Relaxed crystal structures

Mn2Fe3ZnGe2 (R3m), relaxed in PBE:
{"group": "R3m", "cell": {"a": 4.104, "c": 20.251}, "sites": [["Ge", "3a", 0, 0, 0], ["Fe", "3a", 0, 0, 0.1332], ["Mn", "3a", 0, 0, 0.2558], ["Zn", "3a", 0, 0, 0.3839], ["Ge", "3a", 0, 0, 0.5123], ["Fe", "3a", 0, 0, 0.6359], ["Mn", "3a", 0, 0, 0.7582], ["Fe", "3a", 0, 0, 0.8784]]}

TaMnFe4Ge2 (R-3m), relaxed in PBE:
{"group": "R-3m", "cell": {"a": 4.104, "c": 20.191}, "sites": [["Mn", "3a", 0, 0, 0], ["Ta", "3b", 0, 0, 0.5], ["Ge", "6c", 0, 0, 0.2535], ["Fe", "6c", 0, 0, 0.1236], ["Fe", "6c", 0, 0, 0.3748]]}

WMnFe3Ge2 (R3m), relaxed in PBE:
{"group": "R3m", "cell": {"a": 4.017, "c": 19.586}, "sites": [["Mn", "3a", 0, 0, 0], ["Fe", "3a", 0, 0, 0.132], ["Ge", "3a", 0, 0, 0.2559], ["Fe", "3a", 0, 0, 0.3815], ["W", "3a", 0, 0, 0.5117], ["Fe", "3a", 0, 0, 0.6339], ["Ge", "3a", 0, 0, 0.7599]]}

TaFe4Ge2 (R3m), relaxed in PBE:
{"group": "R3m", "cell": {"a": 4.031, "c": 19.695}, "sites": [["Fe", "3a", 0, 0, 0], ["Fe", "3a", 0, 0, 0.1267], ["Ge", "3a", 0, 0, 0.2548], ["Fe", "3a", 0, 0, 0.3791], ["Ta", "3a", 0, 0, 0.5104], ["Fe", "3a", 0, 0, 0.6359], ["Ge", "3a", 0, 0, 0.7604]]}

TaCrFe4Ge2 (R-3m), relaxed in PBE:
{"group": "R-3m", "cell": {"a": 4.108, "c": 20.177}, "sites": [["Cr", "3a", 0, 0, 0], ["Ta", "3b", 0, 0, 0.5], ["Ge", "6c", 0, 0, 0.253], ["Fe", "6c", 0, 0, 0.1229], ["Fe", "6c", 0, 0, 0.3735]]}
